Relaxed structures from a DFT study of Sb on Ga's site at the antiphase boundary on (110) in GaAs (F-43m); after sliding sideways from the ideal structure

They can include metastable forms, forms that only their symmetry keeps from distorting, and reference structures, such as a clean host or a free molecule. Many lattices were held, and may come from another functional. Learned potentials proposed many of the starting structures, and made any amorphous part.

A periodic cell with the fault and a point defect at one site (108 As, 107 Ga and 1 Sb atoms), relaxed in r2SCAN:
216
Lattice="0 11.3437 0 -12.0318 0 0 0 0 36.1827" pbc="T T T"
As -12.025 4.41 0.944
As -8.015 4.411 0.947
As -4.004 4.411 0.947
As -12.025 10.083 0.947
As -8.014 10.082 0.947
As -4.005 10.082 0.947
Ga -10.02 2.994 0.959
Ga -6.01 2.994 0.96
Ga -1.999 2.994 0.959
Ga -10.02 8.666 0.959
Ga -6.009 8.665 0.96
Ga -1.999 8.667 0.959
Ga -12.025 0.159 2.942
Ga -8.014 0.158 2.943
Ga -4.004 0.158 2.942
Ga -12.024 5.83 2.938
Ga -8.014 5.829 2.944
Ga -4.003 5.829 2.944
As -10.019 1.574 2.97
As -6.009 1.575 2.971
As -1.998 1.574 2.969
As -10.019 7.247 2.97
As -6.009 7.245 2.971
As -1.998 7.246 2.968
As -12.024 4.423 4.933
As -8.014 4.426 4.944
As -4.003 4.425 4.944
As -12.024 10.099 4.942
As -8.012 10.098 4.943
As -4.004 10.098 4.941
Ga -10.018 3.014 4.969
Ga -6.008 3.015 4.969
Ga -1.998 3.014 4.967
Ga -10.019 8.69 4.967
Ga -6.008 8.687 4.969
Ga -1.998 8.689 4.964
As -10.018 1.493 6.934
As -6.009 1.495 6.935
As -1.999 1.492 6.933
As -10.019 7.17 6.93
As -6.008 7.165 6.934
As -1.996 7.169 6.926
Ga -12.024 0.038 7.039
Ga -8.013 0.038 7.04
Ga -4.004 0.038 7.037
Ga -12.023 5.713 7.022
Ga -8.016 5.714 7.038
Ga -4 5.713 7.038
Ga -12.024 4.207 8.902
Ga -8.02 4.213 8.927
Ga -4.001 4.216 8.93
Ga -12.023 9.882 8.93
Ga -8.01 9.879 8.929
Ga -4.006 9.881 8.926
As -10.019 2.753 9.036
As -6.01 2.767 9.029
As -1.998 2.755 9.032
As -10.018 8.426 9.035
As -6.008 8.422 9.037
As -1.998 8.426 9.029
Ga -10.007 1.23 11.005
Ga -1.998 1.23 10.997
Ga -6.01 1.254 10.996
As -12.027 5.495 10.992
As -8.015 5.486 11.029
As -4.006 5.492 11.032
Ga -10.013 6.9 10.998
Ga -6.015 6.901 11.006
Ga -2.005 6.906 10.992
As -12.018 11.172 11.023
As -8 11.172 11.018
As -4.015 11.18 11.013
Ga -11.998 4.03 12.942
As -9.998 2.64 13.021
As -6.013 2.669 13.014
As -2.004 2.664 13.003
Ga -8.019 4.092 13.038
Ga -4.013 4.089 13.037
As -6.027 8.334 13.009
As -10.004 8.367 12.98
As -2.021 8.396 12.953
Ga -12.017 9.771 13.024
Ga -8.011 9.789 13.031
Ga -4.044 9.77 13.004
As -11.951 5.629 14.791
Ga -6.033 1.245 15.031
Ga -2.002 1.161 14.957
As -3.985 5.495 15.041
Ga -5.996 6.91 15.029
Ga -9.918 6.976 15.002
Ga -2.005 6.979 14.952
As -4.037 11.149 15.024
As -11.996 11.166 15.032
As -8.04 11.188 15.043
Ga -10.026 1.316 15.124
As -7.992 5.483 15.054
As -2.195 2.443 17.042
As -6.118 2.656 17.042
As -10.282 2.817 17.042
Ga -8.163 4.024 17.042
Ga -4.109 4.041 17.042
Sb -0.934 4.747 17.042
As -6.007 8.331 17.042
As -1.989 8.323 17.042
As -10.014 8.351 17.041
Ga -3.998 9.745 17.042
Ga -8.003 9.769 17.042
Ga -0.005 9.762 17.042
Ga -10.028 1.316 18.96
As -7.993 5.484 19.029
As -3.986 5.495 19.043
As -8.042 11.188 19.041
Ga -6.035 1.245 19.054
Ga -2.004 1.162 19.127
Ga -5.997 6.91 19.056
Ga -9.919 6.977 19.08
Ga -2.006 6.979 19.133
As -4.038 11.15 19.06
As -11.998 11.166 19.052
As -11.952 5.629 19.292
Ga -8.023 4.093 21.046
Ga -4.016 4.09 21.047
As -10.001 2.64 21.063
As -6.017 2.67 21.07
As -2.008 2.665 21.081
Ga -12.001 4.03 21.141
As -6.03 8.335 21.075
As -10.008 8.367 21.103
As -2.024 8.396 21.131
Ga -12.02 9.772 21.06
Ga -8.015 9.789 21.052
Ga -4.047 9.77 21.08
Ga -10.011 1.231 23.08
Ga -2.002 1.231 23.087
Ga -6.014 1.253 23.087
As -8.019 5.486 23.055
As -4.011 5.492 23.052
As 0.001 5.495 23.091
Ga -10.018 6.901 23.085
Ga -6.019 6.901 23.078
Ga -2.009 6.905 23.092
As -12.022 11.173 23.061
As -8.005 11.172 23.065
As -4.019 11.181 23.07
As -10.024 2.755 25.048
As -10.023 8.427 25.048
As -6.013 8.422 25.046
As -6.015 2.766 25.054
As -2.003 2.756 25.052
As -2.003 8.426 25.054
Ga -12.029 4.208 25.181
Ga -8.024 4.213 25.157
Ga -4.006 4.215 25.154
Ga -12.029 9.882 25.153
Ga -8.015 9.88 25.155
Ga -4.011 9.881 25.157
Ga -12.029 0.04 27.043
Ga -8.018 0.039 27.043
Ga -4.009 0.039 27.046
Ga -8.02 5.715 27.044
Ga -4.006 5.715 27.045
As -10.024 1.494 27.149
As -6.014 1.496 27.15
Ga -12.028 5.714 27.061
As -2.004 1.494 27.151
As -10.024 7.171 27.153
As -6.013 7.167 27.15
As -2.001 7.169 27.157
Ga -10.022 3.015 29.116
Ga -6.013 3.016 29.115
Ga -2.003 3.016 29.117
As -12.028 4.425 29.15
As -8.018 4.427 29.139
As -4.007 4.426 29.139
Ga -10.023 8.691 29.117
Ga -6.013 8.688 29.116
Ga -2.002 8.69 29.119
As -12.029 10.1 29.141
As -8.017 10.099 29.14
As -4.008 10.099 29.142
Ga -12.027 0.16 31.141
Ga -8.016 0.158 31.141
Ga -4.007 0.159 31.142
As -10.021 1.575 31.114
As -6.012 1.576 31.114
As -2.002 1.575 31.114
Ga -12.028 5.831 31.146
Ga -8.018 5.83 31.14
Ga -4.007 5.83 31.14
As -10.022 7.247 31.114
As -6.012 7.246 31.113
As -2.002 7.247 31.115
Ga -10.021 2.995 33.125
Ga -6.011 2.994 33.125
Ga -2.001 2.995 33.124
As -12.026 4.41 33.139
As -8.016 4.411 33.136
As -4.006 4.411 33.136
Ga -10.021 8.667 33.124
Ga -6.011 8.665 33.125
Ga -2.001 8.668 33.125
As -12.026 10.083 33.136
As -8.015 10.082 33.136
As -4.006 10.083 33.137
Ga -12.026 0.159 35.133
Ga -8.015 0.158 35.133
Ga -4.005 0.158 35.133
As -10.02 1.575 35.133
As -6.01 1.576 35.134
As -2 1.576 35.133
Ga -12.026 5.831 35.133
Ga -8.015 5.83 35.133
Ga -4.004 5.83 35.133
As -10.02 7.248 35.133
As -6.01 7.247 35.134
As -1.999 7.248 35.133

A periodic cell with the fault and a point defect at one site (108 As, 107 Ga and 1 Sb atoms), relaxed in r2SCAN:
216
Lattice="0 11.3437 0 -12.0318 0 0 0 0 36.1827" pbc="T T T"
As -8.023 4.412 0.948
As -4.011 4.413 0.947
As -0.001 4.411 0.942
As -8.021 10.084 0.947
As -4.012 10.084 0.947
As -0.001 10.085 0.948
Ga -10.027 2.996 0.96
Ga -6.017 2.997 0.96
Ga -2.007 2.996 0.959
Ga -10.027 8.669 0.96
Ga -6.017 8.667 0.961
Ga -2.007 8.669 0.96
Ga -8.021 0.161 2.94
Ga -4.012 0.161 2.94
Ga -0.001 0.161 2.942
Ga -8.023 5.831 2.943
Ga -4.01 5.831 2.943
Ga -0.001 5.833 2.931
As -10.026 1.575 2.969
As -6.016 1.578 2.969
As -2.007 1.576 2.968
As -10.027 7.249 2.968
As -6.017 7.245 2.969
As -2.006 7.249 2.968
As -8.023 4.428 4.943
As -4.011 4.428 4.943
As -0.001 4.426 4.922
As -8.02 10.099 4.938
As -4.013 10.1 4.938
As -0.001 10.1 4.94
Ga -10.027 3.017 4.965
Ga -6.017 3.019 4.966
Ga -2.006 3.017 4.965
Ga -10.027 8.693 4.964
Ga -6.016 8.688 4.965
Ga -2.006 8.693 4.964
As -10.026 1.492 6.927
As -6.016 1.499 6.929
As -2.007 1.492 6.927
As -10.028 7.174 6.927
As -6.017 7.169 6.93
As -2.005 7.174 6.927
Ga -8.019 0.04 7.032
Ga -4.013 0.04 7.032
Ga -0.001 0.04 7.036
Ga -8.026 5.719 7.035
Ga -4.008 5.719 7.036
Ga -0.001 5.716 7.007
Ga -8.03 4.217 8.922
Ga -4.004 4.217 8.922
Ga -0.001 4.207 8.877
Ga -8.018 9.886 8.923
Ga -4.015 9.886 8.923
Ga -0.001 9.886 8.929
As -10.029 2.756 9.024
As -6.017 2.775 9.021
As -2.005 2.756 9.024
As -10.025 8.432 9.031
As -6.016 8.424 9.034
As -2.008 8.431 9.031
Ga -10.024 1.239 10.995
Ga -2.009 1.24 10.996
Ga -6.017 1.263 10.985
As -8.027 5.488 11.025
As -4.007 5.488 11.025
As -0.001 5.494 10.958
Ga -10.027 6.906 10.992
Ga -6.017 6.889 10.991
Ga -2.007 6.906 10.992
As -8.008 11.187 11.009
As -4.025 11.187 11.009
As -0.001 11.176 11.024
Ga -0.001 4.09 12.943
As -10.027 2.673 13.003
As -6.017 2.676 13.009
As -2.008 2.673 13.004
Ga -8.021 4.093 13.033
Ga -4.013 4.093 13.033
As -6.017 8.319 12.989
As -10.004 8.385 12.966
As -2.031 8.385 12.967
Ga -7.99 9.77 12.994
Ga -4.045 9.77 12.995
Ga -0.002 9.767 13.021
As 0 5.69 14.764
Ga -10.003 1.2 14.981
Ga -2.033 1.2 14.983
Ga -6.018 1.258 15.025
As -8.03 5.51 15.035
As -4.004 5.51 15.036
Ga -6.017 6.922 15.024
Ga -9.991 6.989 14.977
Ga -2.042 6.988 14.977
As -7.998 11.148 15.015
As -4.038 11.148 15.016
As -0.002 11.166 15.033
As -9.845 2.497 17.045
As -2.192 2.499 17.047
As -6.018 2.676 17.043
Ga -8.001 4.095 17.044
Ga -4.036 4.096 17.045
Sb -0.003 4.132 17.042
As -10.03 8.341 17.043
As -6.018 8.335 17.044
As -2.007 8.341 17.043
Ga -8.021 9.759 17.044
Ga -4.015 9.759 17.045
Ga -0.002 9.759 17.044
Ga -10.004 1.198 19.107
Ga -2.034 1.199 19.108
Ga -6.019 1.258 19.063
As -8.033 5.509 19.052
As -4.007 5.511 19.052
Ga -6.02 6.922 19.063
Ga -9.994 6.986 19.107
Ga -2.045 6.986 19.107
As -7.998 11.147 19.073
As -4.039 11.147 19.073
As -0.003 11.165 19.056
As -0.005 5.683 19.318
As -10.028 2.672 21.085
As -6.02 2.676 21.079
As -2.012 2.672 21.086
Ga -8.023 4.093 21.055
Ga -4.016 4.093 21.055
Ga -0.004 4.087 21.144
As -6.02 8.318 21.099
As -10.006 8.382 21.119
As -2.033 8.383 21.119
Ga -7.992 9.768 21.092
Ga -4.048 9.768 21.092
Ga -0.003 9.764 21.067
Ga -10.028 1.238 23.093
Ga -2.014 1.237 23.093
Ga -6.021 1.261 23.102
As -8.029 5.487 23.064
As -4.01 5.487 23.063
As -0.004 5.493 23.127
Ga -10.029 6.905 23.095
Ga -6.02 6.888 23.097
Ga -2.01 6.905 23.094
As -8.013 11.185 23.078
As -4.029 11.185 23.078
As -0.005 11.175 23.064
As -10.032 2.756 25.063
As -6.019 2.773 25.066
As -2.007 2.756 25.063
As -10.028 8.431 25.056
As -6.019 8.424 25.054
As -2.011 8.431 25.056
Ga -8.032 4.215 25.167
Ga -4.007 4.215 25.166
Ga -0.004 4.207 25.209
Ga -8.021 9.884 25.165
Ga -4.018 9.885 25.165
Ga -0.003 9.885 25.158
Ga -8.023 0.04 27.054
Ga -4.015 0.041 27.054
Ga -0.003 0.039 27.051
Ga -8.028 5.719 27.052
Ga -4.01 5.719 27.051
Ga -0.003 5.716 27.08
As -10.029 1.492 27.161
As -6.019 1.498 27.158
As -2.009 1.492 27.161
As -10.031 7.174 27.161
As -6.019 7.169 27.157
As -2.007 7.174 27.16
Ga -10.029 3.017 29.124
Ga -6.018 3.019 29.121
Ga -2.009 3.017 29.123
As -8.025 4.428 29.144
As -4.013 4.429 29.144
Ga -10.029 8.693 29.125
Ga -6.018 8.689 29.122
Ga -2.008 8.693 29.124
As -8.022 10.1 29.149
As -4.015 10.1 29.149
As -0.003 10.101 29.148
As -0.002 4.426 29.165
Ga -8.022 0.161 31.147
Ga -4.014 0.161 31.147
Ga -0.002 0.162 31.146
As -10.028 1.576 31.12
As -6.018 1.578 31.119
As -2.009 1.576 31.12
Ga -8.024 5.831 31.145
Ga -4.012 5.832 31.144
As -10.028 7.248 31.12
As -6.018 7.246 31.118
As -2.007 7.249 31.119
Ga -0.002 5.833 31.156
Ga -10.027 2.997 33.129
Ga -6.017 2.997 33.128
Ga -2.008 2.997 33.129
As -8.023 4.413 33.14
As -4.012 4.413 33.14
As -0.002 4.412 33.145
Ga -10.027 8.67 33.128
Ga -6.017 8.667 33.128
Ga -2.008 8.67 33.127
As -8.021 10.084 33.14
As -4.014 10.084 33.14
As -0.002 10.085 33.139
Ga -8.021 0.16 35.135
Ga -4.013 0.16 35.135
Ga -0.001 0.161 35.135
As -10.027 1.576 35.135
As -6.017 1.578 35.135
As -2.007 1.577 35.135
Ga -8.023 5.832 35.136
Ga -4.011 5.833 35.135
Ga -0.001 5.834 35.135
As -6.017 7.248 35.135
As -10.027 7.25 35.135
As -2.006 7.251 35.135

A periodic cell with the fault and a point defect at one site (108 As, 107 Ga and 1 Sb atoms), relaxed in r2SCAN:
216
Lattice="0 11.3437 0 -12.0318 0 0 0 0 36.1827" pbc="T T T"
As -0.004 4.417 0.943
Ga -10.031 3 0.961
Ga -6.019 3 0.962
Ga -2.009 3 0.961
As -8.025 4.416 0.951
As -4.014 4.417 0.951
Ga -10.03 8.672 0.961
Ga -6.02 8.671 0.963
Ga -2.009 8.673 0.961
As -8.025 10.088 0.95
As -4.015 10.089 0.951
As -0.004 10.089 0.952
Ga -8.026 0.166 2.945
Ga -4.015 0.166 2.945
Ga -0.005 0.166 2.948
Ga -8.027 5.837 2.946
Ga -4.014 5.837 2.946
Ga -0.005 5.839 2.935
As -10.031 1.582 2.975
As -6.021 1.584 2.976
As -2.01 1.583 2.975
As -10.031 7.255 2.974
As -6.021 7.253 2.976
As -2.01 7.255 2.974
As -0.005 4.435 4.933
As -8.025 10.108 4.947
As -4.017 10.108 4.947
Ga -10.031 3.025 4.972
Ga -6.021 3.029 4.973
Ga -2.011 3.026 4.972
As -8.027 4.438 4.951
As -4.015 4.438 4.951
Ga -10.031 8.699 4.971
Ga -6.021 8.697 4.972
Ga -2.01 8.699 4.971
As -0.005 10.108 4.951
As -10.03 1.504 6.94
As -6.02 1.51 6.939
As -2.009 1.504 6.939
As -10.031 7.183 6.939
As -6.019 7.18 6.94
As -2.008 7.183 6.939
Ga -0.003 0.049 7.047
Ga -8.022 0.052 7.041
Ga -4.017 0.053 7.041
Ga -8.027 5.727 7.046
Ga -4.012 5.727 7.046
Ga -0.004 5.725 7.021
Ga -8.029 4.224 8.934
Ga -4.006 4.224 8.934
Ga -0.002 4.216 8.895
Ga -8.019 9.9 8.934
Ga -4.017 9.901 8.934
Ga -0.002 9.902 8.945
As -10.029 2.765 9.041
As -6.017 2.777 9.038
As -2.005 2.765 9.04
As -10.026 8.448 9.041
As -6.018 8.437 9.045
As -2.011 8.448 9.041
Ga -10.025 1.257 11.02
Ga -6.016 1.263 11.005
Ga -2.008 1.257 11.02
As -8.025 5.5 11.035
As -4.005 5.499 11.036
As 0 5.523 10.967
Ga -10.021 6.924 10.999
Ga -6.015 6.899 10.998
Ga -2.01 6.924 11
As -8.015 11.192 11.028
As -4.018 11.192 11.028
As -0.001 11.189 11.045
As -10.025 2.69 13.033
As -6.013 2.685 13.021
As -2.001 2.69 13.034
Ga -12.029 4.147 12.974
Ga -8.019 4.1 13.04
Ga -4.007 4.1 13.042
As -6.014 8.322 12.999
As -10.011 8.383 12.991
As -2.018 8.384 12.991
Ga -7.99 9.765 13.008
Ga -4.039 9.765 13.008
Ga -12.03 9.788 13.05
As -12.029 5.751 14.875
Ga -9.959 1.205 15.027
Ga -2.068 1.204 15.027
Ga -6.013 1.255 15.029
As -8.019 5.518 15.046
As -4.007 5.519 15.047
Ga -6.013 6.935 15.041
Ga -9.952 7.031 15.04
Ga -2.074 7.032 15.04
As -7.975 11.131 15.03
As -4.051 11.131 15.031
As -12.029 11.195 15.061
Sb -12.028 3.44 16.115
Ga -12.028 9.761 17.047
As -9.795 2.539 17.131
As -2.229 2.539 17.131
As -6.012 2.667 17.052
Ga -7.956 4.15 17.083
Ga -4.068 4.15 17.084
As -6.013 8.333 17.068
As -10.017 8.355 17.091
As -2.008 8.355 17.092
Ga -8.01 9.757 17.068
Ga -4.015 9.756 17.069
As -12.028 5.353 18.828
Ga -6.012 1.259 19.086
As -8.03 5.535 19.081
As -3.994 5.535 19.081
Ga -10.121 6.858 19.071
Ga -6.012 6.928 19.091
Ga -1.903 6.857 19.072
As -12.028 11.164 19.067
As -7.994 11.154 19.08
As -4.029 11.154 19.081
Ga -10.005 1.201 19.181
Ga -2.019 1.201 19.181
Ga -12.028 4.16 20.957
As -10.04 2.692 21.114
As -6.012 2.674 21.09
As -1.984 2.693 21.114
Ga -8.019 4.083 21.056
Ga -4.005 4.083 21.057
As -10.03 8.32 21.069
As -6.012 8.327 21.109
As -1.994 8.32 21.07
Ga -12.028 9.74 21.069
Ga -8.019 9.728 21.071
Ga -4.005 9.728 21.072
As -12.028 5.48 23.032
Ga -10.028 1.232 23.096
Ga -6.012 1.219 23.082
Ga -1.997 1.233 23.096
As -8.025 5.486 23.061
As -4.001 5.486 23.061
Ga -10.033 6.899 23.079
Ga -6.013 6.882 23.099
Ga -1.993 6.898 23.079
As -12.028 11.161 23.06
As -8.024 11.159 23.056
As -4.001 11.159 23.056
As -6.014 2.746 25.046
As -10.025 8.422 25.046
As -2.004 8.422 25.046
As -10.025 2.75 25.058
As -2.002 2.751 25.058
Ga -12.03 4.21 25.137
As -6.014 8.422 25.051
Ga -8.019 4.203 25.155
Ga -4.009 4.203 25.155
Ga -12.03 9.876 25.156
Ga -8.021 9.878 25.154
Ga -4.008 9.877 25.154
Ga -8.021 0.036 27.044
Ga -4.01 0.037 27.044
Ga 0.001 0.035 27.045
Ga -8.02 5.708 27.043
Ga -4.011 5.708 27.043
Ga 0 5.71 27.032
As -10.026 7.164 27.148
As -2.005 7.164 27.148
As -10.027 1.491 27.157
As -6.015 1.492 27.151
As -2.004 1.49 27.157
As -6.016 7.164 27.153
Ga -10.028 3.016 29.117
Ga -6.016 3.015 29.115
Ga -2.005 3.016 29.117
As -8.022 4.425 29.141
As -4.011 4.425 29.141
As 0 4.427 29.133
Ga -10.027 8.685 29.114
Ga -6.017 8.686 29.117
Ga -2.007 8.686 29.114
As -8.022 10.096 29.141
As -4.012 10.096 29.141
As -0.001 10.095 29.142
Ga -8.022 0.158 31.14
Ga -4.011 0.158 31.14
Ga -0.001 0.158 31.14
As -10.027 1.575 31.115
As -6.017 1.575 31.115
As -2.006 1.575 31.116
Ga -8.022 5.83 31.141
Ga -4.011 5.829 31.141
Ga -0.001 5.831 31.134
As -10.027 7.247 31.114
As -6.016 7.246 31.116
As -2.007 7.247 31.114
Ga -10.028 2.996 33.125
Ga -6.017 2.995 33.126
Ga -2.006 2.997 33.125
As -8.023 4.412 33.139
As -4.013 4.413 33.139
As -0.001 4.414 33.133
Ga -10.028 8.668 33.124
Ga -6.018 8.667 33.126
Ga -2.007 8.669 33.124
As -8.023 10.084 33.138
As -4.013 10.085 33.138
As -0.001 10.085 33.139
Ga -8.023 0.162 35.134
Ga -4.012 0.162 35.134
Ga -0.003 0.162 35.135
As -10.029 1.579 35.136
As -6.018 1.579 35.137
As -2.008 1.58 35.136
Ga -8.024 5.833 35.135
Ga -4.012 5.834 35.135
Ga -0.003 5.835 35.129
As -10.029 7.251 35.136
As -6.018 7.251 35.137
As -2.008 7.253 35.135
